Li4B4TeSSe6 (P1)

This crystal was built from Ag2B2SSe3 (C2; itself a constructed crystal) by rearranging the S and Se atoms into a pattern of space group P1, then replacing 50% of the S by Te in an ordered pattern, then replacing Ag by Li.

Method
HSE06: hybrid DFT (VASP), gave the structure
r2SCAN: meta-GGA DFT (VASP), relaxed for itself

Computing times, on virtual CPUs of a shared Intel Xeon server
Method | k-points | One run
HSE06 (VASP) | 3×3×2 | 5.1 min on 12 CPUs
r2SCAN (VASP) | 5×5×3 | 6.7 min on 8 CPUs
One run is the wall time to compute the 16-atom cell from scratch, at fixed geometry with those k-points, plus any analysis of its bands, orbitals and charges, which differs between methods. Semilocal runs correct the energies, forces and stresses of HSE06 (VASP) for a coarse k-mesh, and a single run's time leaves them out.

Spin-orbit coupling is left out of the properties listed below, though the crystal holds Te. The formation energy's elemental references include the S8 molecule. The HSE06 k-mesh is coarse, which can put its gap about 0.05 eV off.

Properties
Property | Method and value
Band gap (eV) | HSE06 gives 2.72, r2SCAN gives 2.30
Formation energy (eV/atom) | HSE06 gives −0.627, r2SCAN gives −0.651
Volume per atom (Å³) | HSE06 gives 17.74, r2SCAN gives 17.94

In HSE06 the gap is direct; the valence edge is mainly Se p; the conduction edge is mainly B p and Se d.

Stability
At 0 K, the machine-learned potential PET-OMAD-S finds no imaginary vibration in a supercell of 64 atoms.

Structure
The crystal is triclinic, P1 (No. 1), with a = 5.610 Å, b = 5.890 Å, c = 10.125 Å, α = 87.4°, β = 74.3°, γ = 62.3°. Its sites are B (0.393, 0.067, 0.1995), (0.390, 0.570, 0.6810), (0.636, 0.426, 0.3121), (0.642, 0.946, 0.7993); Se (0.706, 0.735, 0.2464), (0.690, 0.269, 0.7526), (0.334, 0.496, 0.4975), (0.516, 0.850, 0.6469), (0.014, 0.156, 0.3472), (0.013, 0.667, 0.8291); Te (0.308, 0.003, 0.0003); S (0.511, 0.328, 0.1749); Li (0.900, 0.797, 0.4303), (0.812, 0.376, 0.9580), (0.158, 0.615, 0.0559), (0.123, 0.202, 0.5689).